Relaxed structures from a DFT study of In on Si's site next to interstitial C in Si (Fd-3m)

They can include metastable forms, forms that only their symmetry keeps from distorting, and reference structures, such as a clean host or a free molecule. Many lattices were held, and may come from another functional. Learned potentials proposed many of the starting structures, and made any amorphous part.

A supercell with the defect (1 C, 1 In and 63 Si atoms, charge -1), relaxed in r2SCAN:
65
Lattice="10.8884 0 0 0 0 10.8885 0 -10.8885 0" pbc="T T T"
Si 0.68 -10.262 0.661
Si 6.122 -10.215 0.659
Si 8.847 -7.489 0.654
Si 8.905 -2.039 0.66
Si 3.298 -7.565 0.779
Si 6.197 -4.644 0.781
Si 3.523 -2.045 0.849
Si 0.668 -4.912 0.869
Si 4.765 -8.863 2.035
Si 10.21 -8.871 2.01
Si 7.504 -6.122 2.033
Si 7.511 -0.682 2.013
Si 10.218 -3.404 2.074
Si 2.046 -0.692 2.066
Si 2.017 -6.239 2.195
Si 4.867 -3.366 2.196
Si 3.408 -10.209 3.391
Si 8.84 -10.203 3.387
Si 6.127 -7.486 3.387
Si 3.415 -4.78 3.435
Si 8.841 -4.775 3.4
Si 0.685 -2.045 3.431
Si 0.625 -7.547 3.46
Si 6.174 -1.981 3.467
Si 2.041 -8.866 4.739
Si 7.494 -3.398 4.745
Si 7.482 -8.842 4.762
Si 4.78 -6.139 4.775
Si 10.17 -6.144 4.756
Si 2.052 -3.408 4.778
Si 10.196 -0.666 4.759
Si 4.774 -0.632 4.759
Si 0.665 -10.163 6.09
Si 6.114 -10.188 6.143
Si 3.4 -7.528 6.094
Si 8.831 -7.48 6.137
Si 0.626 -4.778 6.081
Si 6.16 -4.774 6.107
Si 3.424 -1.994 6.088
Si 8.798 -2.033 6.091
Si 1.991 -6.178 7.382
Si 10.137 -3.389 7.406
Si 4.837 -3.348 7.403
Si 2.04 -0.596 7.4
Si 4.759 -8.844 7.498
Si 10.204 -8.833 7.487
Si 7.493 -6.124 7.5
Si 7.476 -0.671 7.487
Si 3.073 -4.424 8.446
Si 0.685 -2.03 8.605
Si 6.062 -7.421 8.818
Si 3.384 -10.214 8.855
Si 8.857 -10.218 8.85
Si 0.692 -7.486 8.854
Si 8.857 -4.744 8.856
Si 6.132 -2.044 8.861
C 1.873 -3.268 9.057
Si 2.019 -8.874 10.23
Si 7.449 -8.815 10.173
Si 10.235 -6.11 10.211
In 4.504 -5.854 10.24
Si 7.518 -3.376 10.228
Si 4.743 -0.708 10.209
Si 10.273 -0.739 10.157
Si 2.332 -3.738 10.687

A supercell with the defect (1 C, 1 In and 63 Si atoms, charge -1), relaxed in HSE06:
65
Lattice="10.8884 0 0 0 0 10.8885 0 -10.8885 0" pbc="T T T"
Si 0.679 -10.263 0.662
Si 6.122 -10.214 0.659
Si 8.847 -7.488 0.653
Si 8.906 -2.038 0.661
Si 3.298 -7.566 0.781
Si 6.198 -4.645 0.781
Si 3.527 -2.046 0.849
Si 0.669 -4.915 0.871
Si 4.765 -8.863 2.036
Si 10.21 -8.87 2.009
Si 7.506 -6.121 2.033
Si 7.511 -0.681 2.012
Si 10.219 -3.404 2.074
Si 2.047 -0.693 2.065
Si 2.018 -6.239 2.197
Si 4.868 -3.367 2.196
Si 3.408 -10.208 3.392
Si 8.84 -10.203 3.387
Si 6.128 -7.486 3.388
Si 3.416 -4.779 3.435
Si 8.841 -4.774 3.401
Si 0.686 -2.046 3.433
Si 0.623 -7.547 3.461
Si 6.174 -1.98 3.467
Si 2.04 -8.865 4.739
Si 7.493 -3.399 4.744
Si 7.483 -8.842 4.762
Si 4.781 -6.139 4.775
Si 10.17 -6.142 4.756
Si 2.053 -3.409 4.781
Si 10.196 -0.666 4.759
Si 4.773 -0.633 4.759
Si 0.665 -10.163 6.09
Si 6.114 -10.189 6.141
Si 3.401 -7.529 6.094
Si 8.831 -7.48 6.137
Si 0.626 -4.779 6.084
Si 6.16 -4.774 6.108
Si 3.423 -1.996 6.091
Si 8.796 -2.033 6.089
Si 1.992 -6.178 7.383
Si 10.136 -3.388 7.404
Si 4.837 -3.349 7.405
Si 2.04 -0.596 7.401
Si 4.761 -8.844 7.496
Si 10.205 -8.833 7.486
Si 7.494 -6.123 7.5
Si 7.476 -0.671 7.485
Si 3.066 -4.419 8.443
Si 0.683 -2.029 8.603
Si 8.855 -10.217 8.85
Si 6.06 -7.42 8.817
Si 3.385 -10.214 8.854
Si 0.692 -7.488 8.855
Si 8.857 -4.745 8.855
Si 6.135 -2.044 8.862
C 1.864 -3.271 9.058
Si 2.019 -8.875 10.231
Si 7.449 -8.813 10.171
Si 10.237 -6.11 10.21
In 4.502 -5.853 10.241
Si 7.521 -3.376 10.229
Si 4.745 -0.707 10.209
Si 10.272 -0.738 10.155
Si 2.328 -3.733 10.684

A supercell with the defect (1 C, 1 In and 63 Si atoms, charge -1), relaxed in PBEsol:
65
Lattice="10.8884 0 0 0 0 10.8885 0 -10.8885 0" pbc="T T T"
Si 8.847 -7.495 0.648
Si 0.68 -10.26 0.665
Si 6.123 -10.221 0.659
Si 8.91 -2.04 0.661
Si 3.311 -7.558 0.77
Si 6.189 -4.642 0.781
Si 3.522 -2.049 0.847
Si 0.664 -4.921 0.876
Si 4.772 -8.86 2.03
Si 10.21 -8.87 2.011
Si 7.502 -6.127 2.023
Si 7.513 -0.687 2.012
Si 10.224 -3.399 2.077
Si 2.043 -0.697 2.063
Si 2.021 -6.248 2.198
Si 4.868 -3.361 2.207
Si 3.408 -10.207 3.378
Si 8.84 -10.204 3.387
Si 6.129 -7.486 3.388
Si 3.413 -4.781 3.431
Si 8.837 -4.776 3.387
Si 0.688 -2.044 3.44
Si 0.618 -7.548 3.467
Si 6.175 -1.969 3.478
Si 2.04 -8.874 4.732
Si 7.496 -3.401 4.739
Si 7.482 -8.843 4.762
Si 4.78 -6.139 4.773
Si 10.161 -6.137 4.756
Si 2.056 -3.411 4.783
Si 10.194 -0.665 4.764
Si 4.767 -0.618 4.763
Si 0.663 -10.164 6.094
Si 3.402 -7.539 6.085
Si 8.831 -7.482 6.139
Si 0.621 -4.775 6.085
Si 6.168 -4.783 6.104
Si 3.428 -1.997 6.091
Si 8.798 -2.038 6.093
Si 6.114 -10.181 6.152
Si 1.987 -6.19 7.367
Si 10.139 -3.387 7.417
Si 4.859 -3.343 7.398
Si 2.046 -0.598 7.402
Si 4.759 -8.835 7.509
Si 10.208 -8.83 7.489
Si 7.491 -6.13 7.508
Si 7.476 -0.672 7.486
Si 3.077 -4.424 8.401
Si 0.686 -2.023 8.614
Si 8.853 -10.214 8.847
Si 6.042 -7.4 8.839
Si 3.384 -10.213 8.855
Si 0.696 -7.486 8.858
Si 8.854 -4.746 8.857
Si 6.137 -2.041 8.869
C 1.872 -3.282 9.052
Si 2.022 -8.874 10.233
Si 7.439 -8.812 10.17
Si 10.234 -6.11 10.21
In 4.472 -5.811 10.232
Si 7.521 -3.378 10.232
Si 4.74 -0.707 10.209
Si 10.27 -0.732 10.158
Si 2.353 -3.772 10.688

A supercell with the defect (1 C, 1 In and 63 Si atoms, charge -1), relaxed in RPBE:
65
Lattice="10.8884 0 0 0 0 10.8885 0 -10.8885 0" pbc="T T T"
Si 8.847 -7.492 0.649
Si 0.679 -10.261 0.664
Si 6.124 -10.219 0.657
Si 8.909 -2.038 0.661
Si 3.303 -7.568 0.78
Si 6.198 -4.642 0.785
Si 3.523 -2.046 0.846
Si 0.664 -4.918 0.874
Si 4.772 -8.864 2.033
Si 10.21 -8.87 2.01
Si 7.506 -6.127 2.029
Si 7.512 -0.685 2.011
Si 10.222 -3.4 2.076
Si 2.045 -0.696 2.063
Si 2.019 -6.244 2.199
Si 4.868 -3.363 2.202
Si 3.41 -10.21 3.383
Si 8.84 -10.204 3.387
Si 6.129 -7.487 3.388
Si 3.414 -4.78 3.432
Si 8.842 -4.776 3.394
Si 0.688 -2.044 3.436
Si 0.62 -7.549 3.465
Si 6.176 -1.974 3.472
Si 2.043 -8.871 4.734
Si 7.495 -3.402 4.741
Si 7.483 -8.843 4.763
Si 4.78 -6.139 4.774
Si 10.167 -6.141 4.758
Si 2.055 -3.411 4.782
Si 10.195 -0.666 4.761
Si 4.771 -0.626 4.761
Si 0.664 -10.162 6.09
Si 6.115 -10.185 6.147
Si 3.403 -7.534 6.089
Si 8.832 -7.481 6.138
Si 0.624 -4.776 6.085
Si 6.165 -4.78 6.106
Si 3.427 -1.996 6.091
Si 8.795 -2.035 6.09
Si 1.989 -6.187 7.375
Si 10.135 -3.387 7.411
Si 4.851 -3.345 7.401
Si 2.044 -0.594 7.401
Si 4.76 -8.84 7.502
Si 10.207 -8.832 7.488
Si 7.493 -6.127 7.505
Si 7.476 -0.671 7.487
Si 3.067 -4.416 8.414
Si 0.673 -2.014 8.608
Si 8.853 -10.214 8.849
Si 6.055 -7.413 8.827
Si 3.385 -10.212 8.854
Si 0.695 -7.487 8.857
Si 8.856 -4.745 8.857
Si 6.137 -2.042 8.867
C 1.856 -3.274 9.055
Si 2.02 -8.876 10.232
Si 7.444 -8.813 10.17
Si 10.235 -6.11 10.21
In 4.484 -5.831 10.234
Si 7.521 -3.377 10.231
Si 4.741 -0.707 10.208
Si 10.267 -0.73 10.158
Si 2.348 -3.762 10.688
